Relaxed structures from a DFT study of the reaction PH3(g) → PH2* + H* (dissociative adsorption; PH2 goes to the Si atom and H to the Ge atom) at the two atoms of one dimer (bare Si and bare Ge) on otherwise H-covered Si(001)-2×1

They can include metastable forms and reference structures, such as a clean host or a free molecule. Learned potentials proposed many of the starting structures, and made any amorphous part.

A slab (GeH49PSi111), relaxed in r2SCAN+rVV10 with the first 64 atoms held:
162
Lattice="15.3748 0 0 0 15.3748 0 0 0 25" pbc="T T F"
H 1.922 0.789 6
H 5.766 0.789 6
H 9.609 0.789 6
H 13.453 0.789 6
H 1.922 3.055 6
H 5.766 3.055 6
H 9.609 3.055 6
H 13.453 3.055 6
H 1.922 4.633 6
H 5.766 4.633 6
H 9.609 4.633 6
H 13.453 4.633 6
H 1.922 6.899 6
H 5.766 6.899 6
H 9.609 6.899 6
H 13.453 6.899 6
H 1.922 8.476 6
H 5.766 8.476 6
H 9.609 8.476 6
H 13.453 8.476 6
H 1.922 10.742 6
H 5.766 10.742 6
H 9.609 10.742 6
H 13.453 10.742 6
H 1.922 12.32 6
H 5.766 12.32 6
H 9.609 12.32 6
H 13.453 12.32 6
H 1.922 14.586 6
H 5.766 14.586 6
H 9.609 14.586 6
H 13.453 14.586 6
Si 1.922 1.922 6.968
Si 5.766 1.922 6.968
Si 9.609 1.922 6.968
Si 13.453 1.922 6.968
Si 1.922 5.766 6.968
Si 5.766 5.766 6.968
Si 9.609 5.766 6.968
Si 13.453 5.766 6.968
Si 1.922 9.609 6.968
Si 5.766 9.609 6.968
Si 9.609 9.609 6.968
Si 13.453 9.609 6.968
Si 1.922 13.453 6.968
Si 5.766 13.453 6.968
Si 9.609 13.453 6.968
Si 13.453 13.453 6.968
Si 0 1.922 8.327
Si 3.844 1.922 8.327
Si 7.687 1.922 8.327
Si 11.531 1.922 8.327
Si 0 5.766 8.327
Si 3.844 5.766 8.327
Si 7.687 5.766 8.327
Si 11.531 5.766 8.327
Si 0 9.609 8.327
Si 3.844 9.609 8.327
Si 7.687 9.609 8.327
Si 11.531 9.609 8.327
Si 0 13.453 8.327
Si 3.844 13.453 8.327
Si 7.687 13.453 8.327
Si 11.531 13.453 8.327
Si 3.878 0 9.685
Si 7.656 0 9.684
Si 11.565 0 9.684
Si 15.342 0 9.683
Si 3.874 3.843 9.683
Si 7.657 3.843 9.683
Si 11.567 3.843 9.683
Si 15.337 3.844 9.686
Si 3.873 7.687 9.683
Si 7.661 7.687 9.684
Si 11.568 7.687 9.685
Si 15.336 7.687 9.685
Si 3.874 11.531 9.683
Si 7.657 11.531 9.683
Si 11.566 11.532 9.684
Si 15.337 11.53 9.686
Si 1.922 0 10.958
Si 9.61 0 10.959
Si 1.919 3.844 10.957
Si 9.612 3.843 10.956
Si 1.919 7.687 10.956
Si 9.613 7.687 10.961
Si 1.919 11.531 10.957
Si 9.612 11.531 10.956
Si 5.768 0 11.127
Si 13.455 0 11.125
Si 5.765 3.839 11.12
Si 13.45 3.851 11.133
Si 5.767 7.687 11.116
Si 13.453 7.687 11.134
Si 5.765 11.536 11.12
Si 13.45 11.523 11.133
Si 1.921 1.922 12.274
Si 9.614 1.922 12.273
Si 1.915 5.766 12.273
Si 9.651 5.762 12.274
Si 1.914 9.608 12.273
Si 9.65 9.612 12.275
Si 1.921 13.453 12.274
Si 9.614 13.452 12.273
Si 5.768 1.923 12.529
Si 13.452 1.922 12.524
Si 5.759 5.766 12.514
Si 13.426 5.77 12.543
Si 5.759 9.609 12.514
Si 13.426 9.605 12.543
Si 5.768 13.452 12.529
Si 13.451 13.453 12.524
Si 7.803 5.739 13.729
Si 7.801 9.637 13.731
Si 0.107 1.922 13.766
Si 3.735 1.921 13.766
Si 7.801 1.923 13.768
Si 11.425 1.925 13.768
Si 0.098 5.767 13.764
Si 3.733 5.762 13.762
Si 11.412 5.842 13.816
Si 11.412 9.533 13.817
Si 0.098 9.608 13.764
Si 3.733 9.613 13.762
Si 11.425 13.449 13.769
Si 0.107 13.453 13.766
Si 3.735 13.454 13.766
Si 7.801 13.452 13.768
Si 8.609 7.688 14.777
Si 0.717 0 14.985
Si 3.125 0 14.987
Si 8.413 0 14.988
Si 10.821 0 14.983
Si 0.714 3.846 14.984
Si 3.122 3.843 14.983
Si 8.437 3.844 14.979
Si 10.846 3.866 14.969
Si 0.71 7.687 14.985
Si 3.118 7.687 14.973
Si 0.713 11.528 14.984
Si 3.122 11.532 14.984
Si 8.436 11.531 14.98
Si 10.846 11.509 14.969
Ge 11.019 7.687 15.404
H 0.184 0 16.381
H 3.661 0 16.381
H 7.875 0.001 16.381
H 11.351 0.001 16.38
H 0.185 3.844 16.381
H 3.661 3.849 16.378
H 11.349 3.836 16.376
H 7.884 3.864 16.371
H 0.192 7.687 16.386
H 3.66 7.687 16.371
H 0.185 11.53 16.381
H 3.661 11.527 16.378
H 7.884 11.51 16.372
H 11.349 11.538 16.377
H 6.105 7.663 16.793
P 7.517 7.672 16.788
H 7.805 6.575 17.623
H 7.793 8.755 17.644

A slab (GeH49PSi111), relaxed in r2SCAN+rVV10 with the first 64 atoms held:
162
Lattice="15.3748 0 0 0 15.3748 0 0 0 25" pbc="T T F"
H 1.922 0.789 6
H 5.766 0.789 6
H 9.609 0.789 6
H 13.453 0.789 6
H 1.922 3.055 6
H 5.766 3.055 6
H 9.609 3.055 6
H 13.453 3.055 6
H 1.922 4.633 6
H 5.766 4.633 6
H 9.609 4.633 6
H 13.453 4.633 6
H 1.922 6.899 6
H 5.766 6.899 6
H 9.609 6.899 6
H 13.453 6.899 6
H 1.922 8.476 6
H 5.766 8.476 6
H 9.609 8.476 6
H 13.453 8.476 6
H 1.922 10.742 6
H 5.766 10.742 6
H 9.609 10.742 6
H 13.453 10.742 6
H 1.922 12.32 6
H 5.766 12.32 6
H 9.609 12.32 6
H 13.453 12.32 6
H 1.922 14.586 6
H 5.766 14.586 6
H 9.609 14.586 6
H 13.453 14.586 6
Si 1.922 1.922 6.968
Si 5.766 1.922 6.968
Si 9.609 1.922 6.968
Si 13.453 1.922 6.968
Si 1.922 5.766 6.968
Si 5.766 5.766 6.968
Si 9.609 5.766 6.968
Si 13.453 5.766 6.968
Si 1.922 9.609 6.968
Si 5.766 9.609 6.968
Si 9.609 9.609 6.968
Si 13.453 9.609 6.968
Si 1.922 13.453 6.968
Si 5.766 13.453 6.968
Si 9.609 13.453 6.968
Si 13.453 13.453 6.968
Si 0 1.922 8.327
Si 3.844 1.922 8.327
Si 7.687 1.922 8.327
Si 11.531 1.922 8.327
Si 0 5.766 8.327
Si 3.844 5.766 8.327
Si 7.687 5.766 8.327
Si 11.531 5.766 8.327
Si 0 9.609 8.327
Si 3.844 9.609 8.327
Si 7.687 9.609 8.327
Si 11.531 9.609 8.327
Si 0 13.453 8.327
Si 3.844 13.453 8.327
Si 7.687 13.453 8.327
Si 11.531 13.453 8.327
Si 3.878 0 9.685
Si 7.656 0 9.684
Si 11.564 0 9.684
Si 15.342 0 9.683
Si 3.874 3.843 9.683
Si 7.657 3.843 9.683
Si 11.566 3.843 9.683
Si 15.337 3.845 9.686
Si 3.873 7.687 9.683
Si 7.661 7.687 9.684
Si 11.568 7.687 9.685
Si 15.336 7.687 9.685
Si 3.874 11.531 9.683
Si 7.657 11.531 9.683
Si 11.566 11.532 9.684
Si 15.337 11.53 9.686
Si 1.922 0 10.957
Si 9.61 0 10.959
Si 1.919 3.844 10.957
Si 9.612 3.843 10.956
Si 1.919 7.687 10.956
Si 9.613 7.688 10.961
Si 1.919 11.531 10.957
Si 9.612 11.531 10.956
Si 5.768 0 11.127
Si 13.454 0 11.124
Si 5.765 3.839 11.12
Si 13.449 3.852 11.133
Si 5.767 7.688 11.116
Si 13.453 7.688 11.134
Si 5.765 11.535 11.12
Si 13.45 11.523 11.133
Si 1.92 1.922 12.273
Si 9.614 1.923 12.273
Si 1.915 5.766 12.274
Si 9.651 5.763 12.275
Si 1.915 9.608 12.273
Si 9.651 9.612 12.275
Si 1.921 13.452 12.274
Si 9.614 13.452 12.273
Si 5.768 1.923 12.529
Si 13.451 1.922 12.524
Si 5.759 5.766 12.514
Si 13.426 5.77 12.544
Si 5.76 9.609 12.514
Si 13.426 9.605 12.543
Si 5.768 13.452 12.529
Si 13.451 13.453 12.524
Si 7.802 5.739 13.729
Si 7.803 9.635 13.73
Si 0.107 1.922 13.765
Si 3.735 1.92 13.765
Si 7.801 1.923 13.768
Si 11.425 1.926 13.769
Si 0.098 5.767 13.764
Si 3.733 5.762 13.764
Si 11.412 5.843 13.818
Si 11.413 9.533 13.817
Si 0.099 9.608 13.764
Si 3.734 9.612 13.763
Si 0.107 13.452 13.766
Si 3.735 13.454 13.766
Si 7.801 13.452 13.768
Si 11.425 13.45 13.768
Si 8.609 7.687 14.78
Si 0.716 0 14.985
Si 3.125 0 14.986
Si 8.413 0 14.988
Si 10.821 0.001 14.984
Si 0.712 3.846 14.983
Si 3.12 3.841 14.983
Si 8.436 3.844 14.98
Si 10.845 3.866 14.97
Si 0.709 7.687 14.985
Si 3.118 7.687 14.974
Si 0.713 11.528 14.984
Si 3.122 11.532 14.984
Si 8.437 11.531 14.98
Si 10.846 11.51 14.969
Ge 11.02 7.688 15.406
H 0.184 0 16.38
H 3.661 0.001 16.38
H 7.875 -0.001 16.382
H 11.351 0.001 16.38
H 0.185 3.843 16.381
H 3.657 3.845 16.378
H 11.348 3.837 16.378
H 7.883 3.866 16.371
H 0.191 7.687 16.386
H 3.66 7.689 16.371
H 0.185 11.53 16.381
H 3.661 11.527 16.378
H 7.884 11.511 16.371
H 11.349 11.539 16.377
H 6.091 7.662 16.766
P 7.502 7.691 16.784
H 7.793 6.617 17.646
H 7.75 8.795 17.621
